Relaxed point defects in La2TeS2 (Pnma)

Each is one defect in a periodic cell, named by the atoms that it adds and removes. Nearby atoms may have rearranged, and its site needn't be the most stable one. Unless it was free, the lattice is the bulk crystal's, which may come from another functional.

One S vacancy (La32S31Te16, charge +2), relaxed in r2SCAN:
79
Lattice="8.0837 -8.3646 0 8.0837 8.3646 0 0 0 16.5879" pbc="T T T"
La 6.206 -5.234 0.688
La 6.192 -1.046 0.711
La 14.291 -1.044 0.687
La 6.192 3.135 0.71
S 9.071 -5.199 1.202
S 9.068 -1.05 1.157
S 9.068 3.137 1.155
S 9.069 7.288 1.201
Te 4.081 -3.148 1.772
Te 12.162 -3.129 1.771
Te 12.181 1.041 1.764
Te 4.092 1.047 1.875
La 9.209 1.04 3.44
La 9.212 5.209 3.45
La 9.211 -3.129 3.453
La 1.106 1.04 3.539
S 6.856 -5.236 3.591
S 6.868 -1.05 3.597
S 14.941 -1.039 3.591
S 6.868 3.142 3.597
S 10.911 -5.226 4.713
S 2.826 -1.057 4.718
S 10.917 -1.041 4.688
S 10.919 3.125 4.687
La 5.171 -3.142 4.839
La 13.248 1.046 4.843
La 5.169 5.234 4.835
La 5.193 1.044 4.9
Te 8.105 -7.322 6.541
Te 8.125 -3.153 6.507
Te 8.12 1.043 6.49
Te 8.122 5.235 6.504
S 13.138 -1.028 7.135
S 13.137 3.114 7.134
S 5.044 -1.064 7.157
S 5.05 3.151 7.15
La 10.255 -5.239 7.583
La 2.161 -1.04 7.59
La 10.249 -1.043 7.569
La 10.25 3.128 7.57
La 5.975 -3.18 8.965
La 5.939 1.046 8.994
La 14.005 1.044 9.016
La 5.973 5.261 8.965
S 3.078 -3.161 9.437
S 11.161 -3.116 9.438
S 3.043 1.044 9.497
S 11.124 1.043 9.452
Te 8.055 -1.061 10.087
Te 8.06 3.149 10.091
Te 8.115 -5.304 10.226
Te 8.104 7.386 10.227
La 11.116 -5.072 11.621
La 3.024 -1.209 11.621
La 10.956 -1.004 11.716
La 10.963 3.086 11.716
S 5.235 -3.089 11.864
S 5.261 1.04 11.878
S 13.311 1.043 11.903
S 5.235 5.186 11.864
S 9.296 -3.134 12.982
S 9.273 1.045 13
S 9.296 5.208 12.983
La 6.805 -5.086 13.147
La 6.974 -0.999 13.148
La 6.968 3.088 13.147
La 14.889 -1.186 13.151
Te 3.896 -0.979 14.699
Te 3.892 3.066 14.704
Te 12.078 -1.039 14.788
Te 12.077 3.13 14.791
S 7.374 -7.32 15.135
S 7.04 -3.105 15.408
S 7.059 1.044 15.42
S 7.043 5.191 15.407
La 9.936 -3.14 15.868
La 9.945 1.042 15.91
La 9.938 5.231 15.869
La 1.978 1.043 16.158

One Te vacancy (La32S32Te15, charge +2), relaxed in r2SCAN:
79
Lattice="8.0837 -8.3646 0 8.0837 8.3646 0 0 0 16.5879" pbc="T T T"
La 6.195 -5.233 0.707
La 6.2 -1.048 0.695
La 14.281 -1.039 0.709
La 6.201 3.14 0.696
S 9.079 -5.223 1.151
S 9.069 -1.054 1.173
S 9.071 3.148 1.176
S 9.08 7.318 1.152
Te 4.077 -3.133 1.836
Te 12.159 -3.141 1.831
Te 4.067 1.045 1.783
Te 12.121 1.044 1.776
La 1.128 1.046 3.27
La 9.227 -3.149 3.444
La 9.165 1.044 3.417
La 9.223 5.241 3.446
S 6.857 -1.072 3.606
S 6.858 3.166 3.607
S 6.904 -5.344 3.684
S 14.984 -0.93 3.683
S 10.89 -1.056 4.705
S 10.892 3.149 4.705
S 10.809 -5.353 4.76
La 5.216 -3.167 4.848
S 2.718 -0.911 4.761
La 5.132 1.043 4.837
La 13.104 1.044 4.788
La 5.209 5.25 4.847
Te 8.144 -3.205 6.498
Te 8.117 1.047 6.481
Te 8.144 5.298 6.496
S 5.071 -1.1 7.113
S 13.193 -0.937 7.118
S 13.196 3.023 7.119
S 5.069 3.183 7.116
La 10.251 -1.028 7.586
La 10.251 3.118 7.587
La 10.347 -5.158 7.656
La 2.264 -1.116 7.655
La 5.964 -3.168 8.994
La 5.962 1.042 8.979
La 5.964 5.257 8.993
La 13.887 1.042 9.11
S 3.072 -3.151 9.431
S 11.156 -3.127 9.432
S 3.057 1.044 9.382
S 11.07 1.044 9.499
Te 8.077 -5.31 10.017
Te 8.08 7.39 10.017
Te 8.063 -1.066 10.092
Te 8.057 3.152 10.089
La 11.011 -5.232 11.761
La 2.931 -1.047 11.759
La 10.986 -1.044 11.773
La 10.974 3.13 11.77
S 5.266 -3.157 11.874
S 5.241 1.049 11.859
S 13.322 1.049 11.925
S 5.269 5.245 11.874
S 9.294 -3.157 12.974
S 1.224 1.04 12.97
S 9.283 1.039 12.996
S 9.293 5.248 12.977
La 6.969 -5.217 13.144
La 15.045 -1.054 13.145
La 6.945 -1.046 13.142
La 6.951 3.141 13.143
Te 4.015 -1.057 14.783
Te 12.099 -1.044 14.807
Te 12.103 3.136 14.8
Te 4.02 3.152 14.783
S 7.085 -7.319 15.419
S 7.083 -3.145 15.42
S 7.074 1.046 15.419
S 7.086 5.238 15.424
La 1.892 1.048 15.839
La 9.962 -3.132 15.879
La 9.948 1.048 15.885
La 9.966 5.222 15.882

One La vacancy (La31S32Te16, charge -3), relaxed in r2SCAN:
79
Lattice="8.0837 -8.3646 0 8.0837 8.3646 0 0 0 16.5879" pbc="T T T"
La 6.216 -5.207 0.734
La 14.301 -1.064 0.733
La 6.182 -1.021 0.735
La 6.182 3.113 0.733
S 9.045 -5.087 1.049
S 9.045 7.182 1.048
S 9.071 -1.022 1.151
S 9.071 3.115 1.152
Te 4.05 -3.127 1.746
Te 12.135 -3.142 1.744
Te 4.056 1.045 1.814
Te 12.169 1.042 1.783
La 9.224 -3.302 3.451
La 9.214 1.045 3.473
La 9.226 5.397 3.454
S 6.765 -5.074 3.577
S 14.849 -1.192 3.576
S 6.86 -1.008 3.612
S 6.861 3.105 3.612
S 10.902 -1.035 4.681
S 10.899 3.127 4.681
S 11.025 -5.061 4.781
La 5.134 -3.111 4.846
S 2.943 -1.208 4.78
La 5.096 1.049 4.815
La 13.424 1.048 4.767
La 5.136 5.206 4.845
Te 8.161 -7.321 6.461
Te 8.108 -3.128 6.51
Te 8.109 1.048 6.513
Te 8.109 5.218 6.515
S 5.049 -5.216 7.133
S 13.133 -1.055 7.132
S 5.065 -1.011 7.207
S 5.064 3.103 7.208
La 10.259 -1.043 7.549
La 10.259 3.138 7.55
La 10.241 -5.232 7.569
La 2.158 -1.04 7.569
La 14.059 1.047 8.94
La 5.927 -3.13 8.986
La 5.922 1.046 9.017
La 5.927 5.224 8.985
S 11.15 1.049 9.441
S 3.048 -3.144 9.46
S 11.135 -3.124 9.455
S 3.038 1.048 9.495
Te 8.058 -5.217 10.121
Te 8.067 -1.045 10.103
Te 8.066 3.138 10.106
Te 8.058 7.311 10.116
La 10.998 -5.233 11.743
La 11.01 -1.046 11.718
La 11.007 3.135 11.722
La 2.902 -1.033 11.752
S 5.255 -3.129 11.884
S 5.257 1.048 11.905
S 13.359 1.05 11.866
S 5.261 5.229 11.883
S 9.305 -3.131 12.968
S 9.313 1.044 12.987
S 1.211 1.054 13.034
S 9.301 5.221 12.97
La 6.959 -5.227 13.167
La 6.944 -1.043 13.156
La 15.047 -1.035 13.164
La 6.944 3.137 13.159
Te 3.979 -1.021 14.792
Te 12.107 -1.03 14.767
Te 3.978 3.121 14.787
Te 12.107 3.122 14.772
S 7.075 -7.317 15.435
S 7.052 -3.089 15.371
S 7.085 1.043 15.395
S 7.051 5.185 15.371
La 9.937 -3.106 15.863
La 9.958 1.046 15.898
La 9.937 5.2 15.864
La 1.839 1.049 16.042

One interstitial S atom (La32S33Te16, charge -1, atomic moments summing to 0.7 μB), loosely relaxed in r2SCAN:
81
Lattice="8.0837 -8.3646 0 8.0837 8.3646 0 0 0 16.5879" pbc="T T T"
La 6.191 -5.253 0.69
La 14.259 -1.089 0.746
La 6.185 -1.028 0.691
La 6.174 3.161 0.725
S 9.036 -5.249 1.146
S 1.032 -0.995 1.126
S 9.031 -1.031 1.14
S 9.108 3.059 1.129
Te 4.117 -3.145 1.786
Te 11.918 -3.147 1.759
Te 4.059 1.044 1.798
Te 12.137 1.049 1.784
S 6.928 5.192 2.513
La 9.141 -3.139 3.444
La 9.216 0.982 3.418
La 1.109 1.098 3.437
La 9.448 5.217 3.471
S 6.865 -5.157 3.612
S 6.861 -1.091 3.612
S 14.962 -0.576 3.643
S 6.93 2.714 3.719
S 10.911 -5.189 4.708
S 10.91 -1.07 4.71
S 2.858 -1.013 4.737
S 10.945 3.102 4.742
La 5.2 5.244 4.698
La 5.213 -3.131 4.881
La 5.105 0.978 4.892
La 13.193 1.122 4.893
Te 8.106 5.239 6.437
Te 8.117 -7.286 6.532
Te 8.115 -3.122 6.536
Te 8.111 1.037 6.517
S 13.13 -1.026 7.135
S 5.041 3.127 7.141
S 5.032 -5.196 7.184
S 5.027 -1.063 7.18
La 10.256 -5.214 7.585
La 2.139 -1.033 7.613
La 10.263 -1.041 7.584
La 10.228 3.144 7.617
La 5.922 -3.131 9.033
La 14.005 1.046 9.006
La 5.91 1.057 9.006
La 5.91 5.234 8.956
S 3.03 -3.13 9.476
S 11.125 -3.125 9.451
S 3.035 1.053 9.468
S 11.124 1.057 9.462
Te 8.052 -5.229 10.108
Te 8.053 -1.029 10.098
Te 8.035 3.154 10.098
Te 8.039 7.309 10.103
La 10.99 -5.226 11.74
La 2.9 -1.041 11.746
La 10.996 -1.046 11.735
La 10.979 3.138 11.747
S 5.25 -3.14 11.901
S 5.243 1.049 11.894
S 13.33 1.046 11.892
S 5.244 5.222 11.869
S 9.275 -3.128 12.963
S 1.208 1.041 12.979
S 9.291 1.044 12.973
S 9.297 5.23 12.997
La 6.943 -5.238 13.149
La 6.939 -1.035 13.144
La 15.02 -1.057 13.159
La 6.947 3.144 13.16
Te 3.988 -1.06 14.785
Te 12.079 -1.063 14.777
Te 3.995 3.146 14.779
Te 12.08 3.145 14.782
S 7.051 -3.139 15.408
S 7.069 1.037 15.393
S 15.151 1.035 15.402
S 7.062 5.218 15.375
La 9.913 -3.142 15.861
La 1.863 1.044 15.882
La 9.952 1.039 15.874
La 9.927 5.218 15.919

One interstitial La atom (La33S32Te16, charge +3), relaxed in r2SCAN:
81
Lattice="8.0837 -8.3646 0 8.0837 8.3646 0 0 0 16.5879" pbc="T T T"
La 14.625 -1.045 0.475
La 6.287 -5.124 0.596
La 6.287 3.033 0.595
La 6.188 -1.046 0.667
S 9.069 -5.289 1.14
S 9.12 -1.046 1.148
S 9.069 3.199 1.14
S 1.106 -1.046 1.167
Te 4.091 -3.027 1.784
Te 4.088 0.936 1.783
Te 12.053 -3.875 1.857
Te 12.05 1.788 1.858
La 11.732 -1.044 2.066
S 14.554 -1.047 3.392
La 1.133 1.05 3.429
La 9.216 5.219 3.429
La 9.028 -3.285 3.517
La 9.028 1.188 3.516
S 6.85 -5.212 3.582
S 6.876 -1.044 3.58
S 6.851 3.121 3.581
S 10.822 -1.049 4.632
S 10.857 -5.303 4.736
S 2.786 -1.048 4.675
S 10.858 3.208 4.736
La 5.12 -3.087 4.866
La 5.12 0.995 4.866
La 13.255 1.173 4.956
La 5.174 5.098 4.956
Te 8.069 -7.352 6.447
Te 8.072 5.262 6.446
Te 8.09 -3.135 6.514
Te 8.091 1.048 6.513
S 5.024 -1.047 7.101
S 13.066 -1.047 7.084
S 5.019 3.118 7.135
S 13.103 3.151 7.135
La 10.212 -5.251 7.61
La 2.146 -1.045 7.576
La 10.215 -1.043 7.646
La 10.212 3.161 7.61
La 5.92 -3.134 8.998
La 5.92 1.04 8.998
La 13.995 1.035 9
La 5.912 5.239 8.999
S 3.039 -3.124 9.441
S 3.039 1.033 9.44
S 11.126 -3.139 9.459
S 11.125 1.051 9.46
Te 8.065 7.321 10.045
Te 8.048 -5.245 10.065
Te 8.071 -1.048 10.081
Te 8.051 3.154 10.063
La 11.018 -5.244 11.697
La 2.938 -1.048 11.695
La 11.03 -1.047 11.738
La 11.018 3.15 11.702
S 5.273 -3.143 11.867
S 13.344 0.998 11.905
S 5.272 1.058 11.867
S 5.263 5.28 11.904
S 9.339 -3.137 12.952
S 1.254 1.048 12.951
S 9.34 1.044 12.952
S 9.338 5.224 12.952
La 6.976 -5.227 13.068
La 6.98 -1.043 13.083
La 15.102 -1.043 13.05
La 6.977 3.141 13.066
Te 4.067 -1.047 14.734
Te 12.148 3.12 14.749
Te 4.064 3.156 14.745
Te 12.105 -1.043 15.022
S 7.159 -7.306 15.368
S 7.11 -3.103 15.358
S 7.112 1.011 15.358
S 7.16 5.215 15.368
La 9.932 -3.228 15.787
La 1.975 1.038 15.823
La 9.934 1.138 15.788
La 10.058 5.238 15.824

S in place of one La atom (La31S33Te16, charge +1), loosely relaxed in r2SCAN:
80
Lattice="8.0837 -8.3646 0 8.0837 8.3646 0 0 0 16.5879" pbc="T T T"
La 6.151 -5.152 0.782
La 14.271 -1.155 0.802
La 6.268 -1.005 0.771
La 6.261 3.071 0.785
S 9.143 -1.105 1.135
S 8.976 -5.2 1.248
S 9.139 3.154 1.158
S 8.995 7.235 1.258
Te 12.146 -3.246 1.762
Te 4.066 -3.052 1.777
Te 4.093 1.03 1.823
Te 12.201 1.025 1.792
La 1.157 1.027 3.359
La 9.195 -3.16 3.451
La 9.259 1.036 3.454
La 9.191 5.239 3.463
S 6.802 -5.211 3.645
S 6.922 -1.057 3.619
S 6.912 3.15 3.627
S 14.89 -1.067 3.659
S 10.913 -5.238 4.704
S 2.827 -1.052 4.72
S 10.929 -1.061 4.696
S 10.929 3.136 4.697
La 5.184 1.043 4.834
La 5.162 -3.126 4.857
La 13.265 1.048 4.875
La 5.154 5.215 4.856
Te 8.127 -7.327 6.478
Te 8.114 -3.13 6.512
Te 8.144 1.046 6.491
Te 8.111 5.221 6.53
S 5.046 -1.045 7.145
S 5.047 3.15 7.149
S 5.046 -5.216 7.161
S 13.133 -1.053 7.166
La 10.236 -5.229 7.556
La 2.158 -1.057 7.579
La 10.257 -1.047 7.589
La 10.258 3.14 7.593
La 5.938 -3.121 8.995
La 5.972 1.049 8.959
La 14.007 1.055 8.992
La 5.949 5.23 8.999
S 3.064 -3.134 9.482
S 11.156 -3.142 9.465
S 3.055 1.044 9.464
S 11.134 1.052 9.458
Te 8.051 -5.208 10.105
Te 8.088 -1.056 10.109
Te 8.092 3.155 10.115
Te 8.076 7.363 10.161
La 11.045 -5.214 11.616
La 2.987 -1.091 11.661
La 11.002 -1.036 11.728
La 11.016 3.128 11.745
S 5.326 1.032 11.806
S 5.242 -3.029 11.946
S 13.306 1.024 11.897
S 5.23 5.092 11.941
S 9.048 -7.329 12.944
S 9.395 -3.228 13.016
S 9.354 1.04 13.003
S 9.351 5.303 13.029
La 14.949 -1.162 13.127
La 6.943 -5.168 13.166
La 7.005 -1.002 13.152
La 7.027 3.074 13.151
Te 12.095 -1.17 14.825
Te 3.962 -0.423 14.795
Te 3.963 2.423 14.772
Te 12.068 3.28 14.816
S 8.986 -6.678 14.981
S 15.037 1.012 15.303
S 7.042 -3.058 15.413
S 7.189 1.043 15.444
S 7.025 5.118 15.417
La 9.896 -3.364 15.913
La 10.041 1.036 15.909
La 9.894 5.38 15.943

S in place of one La atom (La31S33Te16, charge -1), loosely relaxed in r2SCAN:
80
Lattice="8.0837 -8.3646 0 8.0837 8.3646 0 0 0 16.5879" pbc="T T T"
La 6.163 -1.034 0.693
La 6.186 3.088 0.727
La 6.191 -5.204 0.756
La 14.307 -1.122 0.765
S 9.07 -1.073 1.141
S 9.083 3.115 1.162
S 9.005 -5.181 1.27
S 9.018 7.189 1.288
Te 12.149 -3.173 1.796
Te 4.068 -3.142 1.812
Te 4.051 1.033 1.792
Te 12.187 1.012 1.792
La 1.155 1.016 3.34
La 9.179 -3.155 3.432
La 9.223 1.027 3.429
La 9.181 5.219 3.439
S 6.811 -5.234 3.648
S 6.871 -1.062 3.6
S 6.872 3.149 3.609
S 14.887 -1.056 3.656
S 10.907 -5.237 4.709
S 2.829 -1.066 4.72
S 10.909 -1.057 4.707
S 10.911 3.114 4.71
La 5.158 1.042 4.808
La 5.162 -3.136 4.853
La 13.25 1.045 4.865
La 5.148 5.218 4.853
Te 8.129 -7.329 6.482
Te 8.119 -3.137 6.508
Te 8.116 1.048 6.487
Te 8.119 5.235 6.527
S 5.043 -1.042 7.143
S 13.124 -1.039 7.16
S 13.125 3.136 7.158
S 5.045 3.157 7.153
La 10.244 -5.235 7.579
La 2.172 -1.035 7.604
La 10.242 -1.04 7.594
La 10.246 3.135 7.602
La 5.935 -3.129 8.99
La 5.936 1.046 8.984
La 14.018 1.051 9.006
La 5.951 5.254 9.001
S 3.056 -3.141 9.468
S 11.148 -3.123 9.457
S 3.052 1.059 9.483
S 11.133 1.052 9.466
Te 8.065 -5.214 10.102
Te 8.063 -1.041 10.107
Te 8.063 3.145 10.111
Te 8.098 7.367 10.173
La 11.057 -5.155 11.688
La 3.027 -1.132 11.778
La 11 -1.02 11.751
La 11.016 3.119 11.765
S 5.267 -3.161 11.88
S 5.279 1.05 11.861
S 13.334 1.028 11.899
S 5.258 5.194 11.889
S 9.31 -3.114 12.974
S 9.313 1.036 13.001
S 1.119 1.082 12.987
S 9.31 5.228 12.998
La 7.005 -5.199 13.208
La 6.926 -1.055 13.184
La 14.979 -1.118 13.165
La 6.974 3.091 13.167
Te 3.93 2.98 14.742
Te 12.104 -1.093 14.824
Te 3.989 -0.934 14.768
Te 12.099 3.149 14.816
S 9.295 -6.601 14.994
S 7.113 -7.36 15.347
S 7.064 -3.146 15.42
S 7.105 1.044 15.419
S 7.057 5.166 15.414
La 9.929 -3.327 15.874
La 9.98 1.033 15.904
La 9.985 5.363 15.891

S in place of one La atom (La31S33Te16, charge -3), loosely relaxed in r2SCAN:
80
Lattice="8.0837 -8.3646 0 8.0837 8.3646 0 0 0 16.5879" pbc="T T T"
La 6.341 -5.233 0.717
La 6.192 -1.013 0.697
La 6.198 3.124 0.674
La 14.318 -1.104 0.76
S 9.106 3.161 1.146
S 9.106 -0.995 1.178
S 9.038 7.243 1.292
S 9.125 -4.92 1.513
Te 4.125 -3.149 1.788
Te 12.195 -3.137 1.812
Te 4.072 1.073 1.805
Te 12.214 1.064 1.788
La 1.191 1.109 3.346
La 9.238 1.087 3.4
La 9.209 5.261 3.409
La 9.205 -3.019 3.516
S 6.87 -1.045 3.616
S 6.899 3.152 3.594
S 6.807 -5.247 3.662
S 14.907 -1.041 3.66
S 10.94 -5.193 4.748
S 2.852 -1.041 4.702
S 10.939 -0.984 4.726
S 10.916 3.144 4.703
La 5.169 -3.144 4.839
La 5.174 1.048 4.814
La 5.187 5.218 4.85
La 13.259 1.045 4.851
Te 8.151 -7.329 6.455
Te 8.118 -3.152 6.542
Te 8.131 1.033 6.478
Te 8.131 5.204 6.487
S 5.064 -1.076 7.135
S 13.129 -1.08 7.145
S 5.065 3.107 7.142
S 13.125 3.124 7.144
La 10.262 -5.251 7.611
La 2.187 -1.063 7.575
La 10.254 -1.058 7.611
La 10.252 3.121 7.599
La 5.928 -3.16 9.021
La 5.946 1.015 8.986
La 14.018 1.021 8.972
La 5.917 5.183 8.989
S 3.075 1.013 9.421
S 11.128 1.027 9.436
S 11.122 -3.157 9.456
S 11.136 5.202 9.453
Te 8.061 7.257 9.985
Te 8.048 -5.248 10.071
Te 8.067 -1.071 10.111
Te 8.065 3.108 10.102
La 10.977 -5.332 11.802
La 2.934 -1.055 11.781
La 11.013 -1.087 11.756
S 5.277 1.031 11.849
S 13.331 0.997 11.827
La 11.044 3.115 11.762
S 5.291 -3.208 11.883
S 5.258 5.196 11.853
S 1.145 0.909 12.74
S 9.335 -3.185 12.993
S 9.338 1.02 12.987
S 9.323 5.205 12.965
La 7.015 7.231 13.019
La 7.046 -5.337 13.226
La 6.913 -1.098 13.196
La 6.935 3.113 13.183
Te 12.106 -1.089 14.805
Te 4.027 -0.92 14.782
Te 4.031 3.013 14.784
Te 12.098 3.204 14.815
S 14.746 0.809 15.183
S 7.112 -3.038 15.441
S 7.141 1.056 15.415
S 7.122 5.23 15.402
S 8.347 -6.419 15.684
La 9.988 -3.323 15.893
La 10.005 1.058 15.883
La 10.01 5.421 15.88

S in place of one La atom (La31S33Te16, charge -2, atomic moments summing to 0.6 μB), loosely relaxed in r2SCAN:
80
Lattice="8.0837 -8.3646 0 8.0837 8.3646 0 0 0 16.5879" pbc="T T T"
La 6.319 -5.216 0.724
La 6.235 -0.997 0.739
La 6.234 3.113 0.712
La 14.305 -1.111 0.759
S 9.131 3.174 1.142
S 9.135 -1.008 1.175
S 9.029 7.255 1.27
S 9.113 -4.924 1.507
Te 12.195 -3.159 1.794
Te 4.119 -3.112 1.772
Te 4.088 1.071 1.82
Te 12.216 1.06 1.79
La 1.186 1.11 3.355
La 9.252 1.09 3.413
La 9.212 5.269 3.416
La 9.213 -3.026 3.525
S 6.892 -1.04 3.626
S 6.913 3.15 3.598
S 6.802 -5.243 3.659
S 14.906 -1.042 3.65
S 10.943 -5.199 4.742
S 2.85 -1.033 4.695
S 10.948 -0.987 4.72
S 10.925 3.155 4.696
La 5.172 -3.141 4.839
La 5.183 1.049 4.824
La 5.188 5.217 4.848
La 13.265 1.046 4.859
Te 8.149 -7.328 6.456
Te 8.113 -3.144 6.544
Te 8.14 1.033 6.481
Te 8.127 5.202 6.49
S 5.061 -1.076 7.132
S 13.128 -1.09 7.149
S 5.064 3.108 7.141
S 13.127 3.131 7.15
La 10.255 -5.245 7.594
La 2.179 -1.065 7.56
La 10.257 -1.057 7.609
La 10.256 3.122 7.594
La 5.926 -3.147 9.024
La 5.959 1.012 8.974
La 14.01 1.016 8.968
La 5.914 5.173 8.993
S 3.075 1.016 9.407
S 11.126 1.029 9.439
S 3.053 -3.159 9.456
S 11.124 -3.162 9.464
Te 8.051 7.249 9.988
Te 8.036 -5.245 10.075
Te 8.078 -1.074 10.117
Te 8.075 3.109 10.106
La 10.963 -5.346 11.738
La 11.014 -1.096 11.748
La 2.92 -1.044 11.718
S 5.289 1.022 11.828
S 13.327 0.993 11.835
La 11.04 3.121 11.752
S 5.276 -3.152 11.917
S 5.248 5.134 11.891
S 1.146 0.899 12.736
S 9.358 -3.214 13.01
S 9.354 1.018 12.989
S 9.337 5.229 12.978
La 7.008 7.224 13.013
La 7.038 -5.335 13.217
La 6.942 -1.074 13.18
La 6.965 3.088 13.169
Te 12.099 -1.151 14.802
Te 3.982 -0.685 14.812
Te 3.984 2.769 14.804
Te 12.092 3.266 14.81
S 14.736 0.81 15.172
S 7.078 -2.989 15.433
S 7.178 1.056 15.429
S 7.092 5.18 15.4
S 8.323 -6.405 15.679
La 9.952 -3.346 15.905
La 10.034 1.055 15.883
La 9.969 5.433 15.893

Te in place of one La atom (La31S32Te17, charge +1), loosely relaxed in r2SCAN:
80
Lattice="8.0837 -8.3646 0 8.0837 8.3646 0 0 0 16.5879" pbc="T T T"
La 6.204 -5.253 0.696
La 14.289 -1.018 0.7
La 6.238 -1.053 0.756
La 6.24 3.135 0.757
S 9.032 -5.14 1.247
S 9.086 -1.035 1.189
S 9.087 3.121 1.19
S 9.036 7.224 1.247
Te 3.964 1.041 1.59
Te 4.081 -3.141 1.796
Te 12.169 -3.141 1.794
Te 12.14 1.044 1.804
La 1.077 1.041 3.369
La 9.213 -3.174 3.457
La 9.212 1.042 3.477
La 9.205 5.255 3.459
S 6.828 -5.244 3.617
S 6.827 -1.003 3.613
S 14.914 -1.032 3.619
S 6.831 3.094 3.611
S 10.925 -5.273 4.678
S 10.908 -1.059 4.708
S 2.842 -1.01 4.68
S 10.909 3.139 4.708
La 5.161 -3.147 4.846
La 5.162 5.235 4.847
La 5.143 1.037 4.88
La 13.246 1.046 4.861
Te 8.114 -7.319 6.489
Te 8.111 -3.133 6.505
Te 8.102 1.044 6.506
Te 8.114 5.221 6.507
S 13.125 -1.051 7.149
S 5.04 -1.043 7.145
S 5.041 3.132 7.139
S 13.125 3.141 7.15
La 10.237 -5.234 7.562
La 2.151 -1.04 7.564
La 10.25 -1.038 7.59
La 10.25 3.127 7.59
La 5.937 -3.141 8.993
La 5.94 1.046 9.001
La 14.008 1.045 8.995
La 5.938 5.232 8.995
S 3.054 1.049 9.446
S 3.055 -3.136 9.455
S 11.141 -3.135 9.453
S 11.135 1.046 9.475
Te 8.057 -5.246 10.135
Te 8.076 -1.055 10.09
Te 8.078 3.145 10.089
Te 8.055 7.334 10.136
La 11.019 -5.194 11.634
La 2.937 -1.076 11.636
La 11.016 -1.052 11.738
La 11.016 3.14 11.738
S 5.26 -3.093 11.922
S 5.266 1.049 11.917
S 13.341 1.047 11.913
S 5.26 5.183 11.923
S 9.294 -3.153 13.016
S 9.33 1.043 13.003
S 1.393 1.056 13.037
S 9.295 5.249 13.014
La 7.04 -1.027 13.107
La 7.046 3.121 13.108
La 6.958 -5.245 13.208
La 15.035 -1.03 13.211
Te 4.045 -1.149 14.765
Te 12.05 -1.135 14.806
Te 4.047 3.238 14.763
Te 12.053 3.218 14.8
S 7.012 -3.082 15.415
S 7.063 1.041 15.429
S 15.145 1.042 15.384
S 7.011 5.169 15.418
Te 2.519 1.045 15.524
La 9.97 1.045 15.905
La 9.849 -3.17 15.968
La 9.85 5.255 15.967

Te in place of one La atom (La31S32Te17, charge -1), relaxed in r2SCAN:
80
Lattice="8.0837 -8.3646 0 8.0837 8.3646 0 0 0 16.5879" pbc="T T T"
La 6.206 -5.216 0.703
La 14.293 -1.062 0.705
La 6.167 -1.035 0.689
La 6.175 3.129 0.696
S 9.036 -5.077 1.042
S 9.039 7.175 1.043
S 9.052 -1.013 1.113
S 9.057 3.107 1.117
Te 4.051 -3.124 1.738
Te 12.13 -3.147 1.739
Te 12.148 1.042 1.737
Te 4.051 1.051 1.906
La 9.094 -3.126 3.334
La 9.116 5.233 3.346
La 9.271 1.051 3.413
S 6.77 -5.125 3.565
S 14.856 -1.151 3.566
S 6.894 -1.04 3.589
S 6.892 3.127 3.593
Te 2.157 1.089 4.402
S 10.911 -1.012 4.662
La 13.309 1.049 4.726
S 10.918 3.092 4.665
S 10.868 -4.786 4.76
La 5.16 -3.193 4.817
S 2.821 -1.481 4.765
La 5.167 5.281 4.809
La 5.373 1.03 4.903
Te 8.175 -7.324 6.409
Te 8.107 -3.136 6.511
Te 8.166 1.038 6.513
Te 8.114 5.225 6.505
S 13.166 -1 7.121
S 13.166 3.094 7.127
S 5.065 -1.015 7.16
S 5.051 3.101 7.151
La 10.278 -1.057 7.547
La 10.277 3.142 7.549
La 10.274 -5.213 7.634
La 2.2 -1.064 7.619
La 5.944 -3.132 8.976
La 5.927 1.043 9.026
La 13.961 1.044 9.032
La 5.946 5.226 8.967
S 3.058 -3.146 9.444
S 11.146 -3.131 9.443
S 3.044 1.045 9.489
S 11.115 1.044 9.453
Te 8.047 -5.25 10.087
Te 8.069 -1.049 10.087
Te 8.064 3.142 10.082
Te 8.049 7.342 10.083
La 10.997 -1.05 11.722
La 10.99 3.138 11.722
La 10.991 -5.243 11.769
La 2.913 -1.035 11.761
S 5.254 -3.131 11.875
S 5.25 1.051 11.897
S 13.339 1.051 11.875
S 5.257 5.22 11.872
S 9.294 -3.142 12.947
S 9.291 5.237 12.948
S 1.205 1.041 13.031
S 9.285 1.043 12.971
La 6.931 -1.044 13.141
La 6.937 3.14 13.143
La 6.961 -5.224 13.156
La 15.039 -1.052 13.153
Te 12.097 -1.037 14.749
Te 12.098 3.128 14.747
Te 3.97 -1.008 14.804
Te 3.977 3.098 14.803
S 7.046 -3.082 15.362
S 7.06 1.047 15.4
S 15.144 1.043 15.415
S 7.047 5.176 15.365
La 9.938 -3.116 15.83
La 9.951 1.047 15.847
La 9.937 5.207 15.836
La 1.8 1.049 16.03
